Relaxed structures: Cmcm SnSe(010) on P-6m2 InSe(0001)

5 cells of SnSe(010) on 6 of InSe(0001), with [001] along [11-20]; the film is strained by −1.7% and −4.8% in the plane and +1.8% along its normal. The learned potential PET-MAD placed the film on the substrate, for up to three pairs of terminations. DFT then relaxed up to 6 Å on each side of the interface, with the rest of the substrate held and the rest of the film rigid, and the same atoms of each slab alone.

The interface (48 In, 88 Se and 40 Sn atoms), relaxed in r2SCAN+rVV10:
176
Lattice="4.026 0 0 0 20.9196 0 0 0 69.12" pbc="T T F"
Se 0.005 0.007 7.099
Se 2.018 3.493 7.099
Se 0.005 6.98 7.099
Se 2.018 10.467 7.099
Se 0.005 13.953 7.099
Se 2.018 17.44 7.099
In 0.005 2.331 8.37
In 2.018 5.817 8.37
In 0.005 9.304 8.37
In 2.018 12.79 8.37
In 0.005 16.277 8.37
In 2.018 19.764 8.37
In 0 2.324 11.16
In 2.013 5.811 11.16
In 0 9.298 11.16
In 2.013 12.784 11.16
In 0 16.271 11.16
In 2.013 19.757 11.16
Se 0 0 12.427
Se 2.013 3.487 12.427
Se 0 6.973 12.427
Se 2.013 10.46 12.427
Se 0 13.946 12.427
Se 2.013 17.433 12.427
Se 2.013 1.162 15.549
Se 0 4.649 15.549
Se 2.013 8.135 15.549
Se 0 11.622 15.549
Se 2.013 15.109 15.549
Se 0 18.595 15.549
In 0 0 16.817
In 2.013 3.487 16.817
In 0 6.973 16.817
In 2.013 10.46 16.817
In 0 13.946 16.817
In 2.013 17.433 16.817
In 0 0 19.605
In 2.013 3.487 19.605
In 0 6.973 19.605
In 2.013 10.46 19.605
In 0 13.946 19.605
In 2.013 17.433 19.605
Se 2.013 1.162 20.873
Se 0 4.649 20.873
Se 2.013 8.135 20.873
Se 0 11.622 20.873
Se 2.013 15.109 20.873
Se 0 18.595 20.873
Se 0 0 23.995
Se 2.013 3.487 23.995
Se 0 6.973 23.995
Se 2.013 10.46 23.995
Se 0 13.946 23.995
Se 2.013 17.433 23.995
In 0 2.324 25.262
In 2.013 5.811 25.262
In 0 9.298 25.262
In 2.013 12.784 25.262
In 0 16.271 25.262
In 2.013 19.757 25.262
In 0 2.324 28.05
In 2.013 5.811 28.05
In 0 9.298 28.05
In 2.013 12.784 28.05
In 0 16.271 28.05
In 2.013 19.757 28.05
Se 0 0 29.318
Se 2.013 3.487 29.318
Se 0 6.973 29.318
Se 2.013 10.46 29.318
Se 0 13.946 29.318
Se 2.013 17.433 29.318
Se 2.013 1.162 32.44
Se 0 4.649 32.44
Se 2.013 8.135 32.44
Se 0 11.622 32.44
Se 2.013 15.109 32.44
Se 0 18.595 32.44
In 0 0.005 33.697
In 2.013 3.485 33.696
In 0 6.975 33.7
In 2.013 10.46 33.703
In 0 13.946 33.71
In 2.013 17.435 33.711
In 0.002 0.021 36.473
In 2.016 3.482 36.474
In 0.002 6.988 36.484
In 2.014 10.445 36.485
In 0.001 13.946 36.504
In 2.014 17.445 36.505
Se 0.004 4.65 37.735
Se 2.016 1.169 37.751
Se 2.015 8.129 37.765
Se 0.001 11.603 37.752
Se 2.014 15.114 37.777
Se 0.002 18.628 37.76
Sn 0.008 0.512 40.919
Sn 0.008 8.919 40.914
Sn 0.008 13.123 40.961
Sn 0.008 17.228 40.982
Sn 0.007 4.723 41.123
Se 2.019 2.665 41.317
Se 2.019 6.886 41.334
Se 2.021 11.081 41.322
Se 2.021 19.38 41.318
Se 2.021 15.23 41.467
Se 0.012 0.551 43.635
Se 0.013 8.957 43.631
Se 0.014 13.117 43.685
Se 0.011 17.296 43.698
Se 0.012 4.76 43.843
Sn 2.017 2.566 44.06
Sn 2.017 6.813 44.083
Sn 2.017 10.965 44.069
Sn 2.017 19.312 44.069
Sn 2.02 15.127 44.168
Sn 0.031 2.708 46.93
Sn 0.031 6.892 46.93
Sn 0.031 11.076 46.93
Sn 0.031 15.26 46.93
Sn 0.031 19.444 46.93
Se 2.048 0.615 47.281
Se 2.048 4.799 47.281
Se 2.048 8.983 47.281
Se 2.048 13.167 47.281
Se 2.048 17.351 47.281
Se 0.033 2.701 49.675
Se 0.033 6.885 49.675
Se 0.033 11.068 49.675
Se 0.033 15.252 49.675
Se 0.033 19.436 49.675
Sn 2.043 0.609 50.025
Sn 2.043 4.793 50.025
Sn 2.043 8.977 50.025
Sn 2.043 13.161 50.025
Sn 2.043 17.345 50.025
Sn 0.031 0.616 52.903
Sn 0.031 4.8 52.903
Sn 0.031 8.984 52.903
Sn 0.031 13.168 52.903
Sn 0.031 17.352 52.903
Se 2.048 2.707 53.254
Se 2.048 6.891 53.254
Se 2.048 11.075 53.254
Se 2.048 15.259 53.254
Se 2.048 19.442 53.254
Se 0.033 0.609 55.648
Se 0.033 4.793 55.648
Se 0.033 8.976 55.648
Se 0.033 13.16 55.648
Se 0.033 17.344 55.648
Sn 2.043 2.701 55.998
Sn 2.043 6.885 55.998
Sn 2.043 11.069 55.998
Sn 2.043 15.253 55.998
Sn 2.043 19.436 55.998
Sn 0.011 2.686 58.904
Sn 0.011 6.869 58.904
Sn 0.011 11.053 58.904
Sn 0.011 15.237 58.904
Sn 0.011 19.421 58.904
Se 2.051 0.605 59.277
Se 2.051 4.789 59.277
Se 2.051 8.973 59.277
Se 2.051 13.156 59.277
Se 2.051 17.34 59.277
Se 0.04 2.687 61.63
Se 0.04 6.871 61.63
Se 0.04 11.055 61.63
Se 0.04 15.239 61.63
Se 0.04 19.423 61.63
Sn 2.048 0.596 62.007
Sn 2.048 4.78 62.007
Sn 2.048 8.964 62.007
Sn 2.048 13.148 62.007
Sn 2.048 17.332 62.007

The strained slab of Cmcm SnSe(010) alone (40 Se and 40 Sn atoms), relaxed in r2SCAN+rVV10:
80
Lattice="4.026 0 0 0 20.9196 0 0 0 34.56" pbc="T T F"
Sn 3.966 0.302 6.713
Sn 3.966 4.482 6.712
Sn 3.966 8.666 6.713
Sn 3.966 12.847 6.714
Sn 3.966 17.037 6.713
Se 1.951 2.473 7.207
Se 1.951 6.654 7.208
Se 1.951 10.838 7.207
Se 1.951 15.02 7.21
Se 1.951 19.209 7.208
Se 3.965 0.371 9.418
Se 3.965 4.553 9.419
Se 3.965 8.738 9.419
Se 3.965 12.92 9.419
Se 3.965 17.104 9.42
Sn 1.947 2.357 9.919
Sn 1.946 6.542 9.92
Sn 1.946 10.724 9.92
Sn 1.946 14.908 9.923
Sn 1.947 19.094 9.921
Sn 3.951 2.481 12.745
Sn 3.951 6.665 12.745
Sn 3.951 10.848 12.745
Sn 3.951 15.033 12.745
Sn 3.951 19.216 12.745
Se 1.942 0.387 13.096
Se 1.942 4.571 13.096
Se 1.942 8.755 13.096
Se 1.942 12.939 13.096
Se 1.942 17.123 13.096
Se 3.953 2.473 15.489
Se 3.953 6.657 15.489
Se 3.953 10.841 15.489
Se 3.953 15.025 15.489
Se 3.953 19.209 15.489
Sn 1.937 0.381 15.84
Sn 1.937 4.565 15.84
Sn 1.937 8.749 15.84
Sn 1.937 12.933 15.84
Sn 1.937 17.117 15.84
Sn 3.951 0.389 18.718
Sn 3.951 4.573 18.718
Sn 3.951 8.757 18.718
Sn 3.951 12.941 18.718
Sn 3.951 17.124 18.718
Se 1.942 2.479 19.069
Se 1.942 6.663 19.069
Se 1.942 10.847 19.069
Se 1.942 15.031 19.069
Se 1.942 19.215 19.069
Se 3.953 0.381 21.463
Se 3.953 4.565 21.463
Se 3.953 8.749 21.463
Se 3.953 12.933 21.463
Se 3.953 17.117 21.463
Sn 1.937 2.473 21.813
Sn 1.937 6.657 21.813
Sn 1.937 10.841 21.813
Sn 1.937 15.025 21.813
Sn 1.937 19.209 21.813
Sn 3.93 2.458 24.719
Sn 3.93 6.642 24.719
Sn 3.93 10.826 24.719
Sn 3.93 15.009 24.719
Sn 3.93 19.193 24.719
Se 1.944 0.377 25.092
Se 1.944 4.561 25.092
Se 1.944 8.745 25.092
Se 1.944 12.929 25.092
Se 1.944 17.113 25.092
Se 3.96 2.459 27.444
Se 3.96 6.643 27.444
Se 3.96 10.827 27.444
Se 3.96 15.011 27.444
Se 3.96 19.195 27.444
Sn 1.942 0.368 27.821
Sn 1.942 4.552 27.821
Sn 1.942 8.736 27.821
Sn 1.942 12.92 27.821
Sn 1.942 17.104 27.821
